Relaxed structures: P4/nmm BiOBr(001) on Pnma Sb2S3(100)

3 cells of BiOBr(001) on 1 of Sb2S3(100), with [100] along [010]; the film is strained by −2.2% and −4.7% in the plane and +5.3% along its normal. The learned potential PET-MAD placed the film on the substrate, for up to three pairs of terminations. DFT then relaxed up to 6 Å on each side of the interface, with the rest of the substrate held and the rest of the film rigid, and the same atoms of each slab alone.

The interface (18 Bi, 18 Br, 18 O, 24 S and 16 Sb atoms), relaxed in r2SCAN+rVV10:
94
Lattice="3.8389 0 0 0 11.2201 0 0 0 61.44" pbc="T T F"
S 0.951 2.081 6.931
Sb 2.872 0.428 7.621
S 2.871 4.945 7.672
S 0.956 9.772 8.748
Sb 0.952 3.829 8.859
Sb 2.875 7.598 9.609
S 2.874 1.307 9.891
S 0.954 6.249 10.643
Sb 0.949 10.801 10.984
S 2.873 9.023 11.66
S 0.96 3.47 12.662
Sb 2.879 5.224 13.314
S 2.879 0.681 13.586
S 0.96 6.979 14.434
Sb 0.96 1.948 14.679
Sb 2.879 9.272 15.335
S 2.879 4.241 15.58
S 0.96 10.539 16.428
Sb 0.96 5.997 16.7
S 2.879 7.751 17.352
S 0.96 2.14 18.383
Sb 2.879 0.387 19.036
S 2.879 4.929 19.307
S 0.96 9.851 20.156
Sb 0.96 3.662 20.401
Sb 2.879 7.558 21.056
S 2.879 1.369 21.301
S 0.96 6.291 22.15
Sb 0.96 10.834 22.422
S 2.879 9.08 23.074
S 0.957 3.407 24.074
Sb 2.882 5.194 24.716
S 2.877 0.639 25.074
S 0.956 6.95 25.807
Sb 0.958 1.962 26.127
Sb 2.877 9.411 26.86
S 2.876 4.186 26.96
S 0.958 10.583 28.01
Sb 0.956 6.033 28.067
S 2.87 7.7 28.796
Br 0.813 2.007 31.461
Br 0.815 5.732 31.534
Br 0.818 9.491 31.549
Bi 2.732 0.134 33.151
Bi 2.732 3.861 33.172
Bi 2.734 7.627 33.159
O 0.814 0.138 34.429
O 0.814 3.867 34.431
O 0.814 7.614 34.431
O 2.733 2.004 34.474
O 2.733 5.741 34.467
O 2.733 9.488 34.467
Bi 0.813 2 35.748
Bi 0.813 5.745 35.739
Bi 0.814 9.487 35.739
Br 2.733 0.134 37.374
Br 2.733 3.874 37.374
Br 2.733 7.614 37.374
Br 0.813 2.003 40.089
Br 0.813 5.743 40.089
Br 0.813 9.483 40.089
Bi 2.733 0.134 41.72
Bi 2.733 3.874 41.72
Bi 2.733 7.614 41.72
O 0.814 0.135 43.003
O 2.732 2.004 43.036
O 0.814 3.875 43.003
O 2.732 5.744 43.036
O 0.814 7.615 43.003
O 2.732 9.484 43.036
Bi 0.814 2.004 44.318
Bi 0.814 5.744 44.318
Bi 0.814 9.485 44.318
Br 2.733 0.134 45.95
Br 2.733 3.874 45.95
Br 2.733 7.614 45.95
Br 0.813 2.003 48.665
Br 0.813 5.743 48.665
Br 0.813 9.483 48.665
Bi 2.732 0.136 50.289
Bi 2.732 3.876 50.289
Bi 2.732 7.616 50.289
O 0.81 0.136 51.568
O 2.73 2.005 51.603
O 0.81 3.876 51.568
O 2.73 5.745 51.603
O 0.81 7.616 51.568
O 2.73 9.485 51.603
Bi 0.808 2.005 52.88
Bi 0.808 5.745 52.88
Bi 0.808 9.485 52.88
Br 2.729 0.136 54.539
Br 2.729 3.876 54.539
Br 2.729 7.616 54.539

The strained slab of P4/nmm BiOBr(001) alone (18 Bi, 18 Br and 18 O atoms), relaxed in r2SCAN+rVV10:
54
Lattice="3.8389 0 0 0 11.2201 0 0 0 38.4" pbc="T T F"
Br 0.807 2.007 7.686
Br 0.807 5.747 7.686
Br 0.807 9.487 7.686
Bi 2.727 0.137 9.338
Bi 2.727 3.877 9.338
Bi 2.727 7.617 9.338
O 0.807 0.136 10.61
O 2.728 2.007 10.647
O 0.807 3.876 10.61
O 2.728 5.747 10.647
O 0.807 7.616 10.61
O 2.728 9.487 10.647
Bi 0.808 2.006 11.919
Bi 0.808 5.746 11.919
Bi 0.808 9.486 11.919
Br 2.728 0.135 13.552
Br 2.728 3.875 13.552
Br 2.728 7.615 13.552
Br 0.808 2.004 16.268
Br 0.808 5.744 16.268
Br 0.808 9.484 16.268
Bi 2.728 0.135 17.899
Bi 2.728 3.875 17.899
Bi 2.728 7.615 17.899
O 0.809 0.135 19.181
O 2.728 2.005 19.215
O 0.809 3.876 19.181
O 2.728 5.745 19.215
O 0.809 7.615 19.181
O 2.728 9.485 19.215
Bi 0.809 2.005 20.497
Bi 0.809 5.745 20.497
Bi 0.809 9.485 20.497
Br 2.728 0.135 22.128
Br 2.728 3.875 22.128
Br 2.728 7.615 22.128
Br 0.808 2.004 24.843
Br 0.808 5.744 24.843
Br 0.808 9.484 24.843
Bi 2.727 0.137 26.468
Bi 2.727 3.877 26.468
Bi 2.727 7.617 26.468
O 0.806 0.137 27.746
O 0.806 3.877 27.746
O 0.806 7.617 27.746
O 2.725 2.006 27.782
O 2.725 5.746 27.782
O 2.725 9.486 27.782
Bi 0.804 2.006 29.059
Bi 0.804 5.746 29.059
Bi 0.804 9.486 29.059
Br 2.724 0.137 30.718
Br 2.724 3.877 30.718
Br 2.724 7.617 30.718
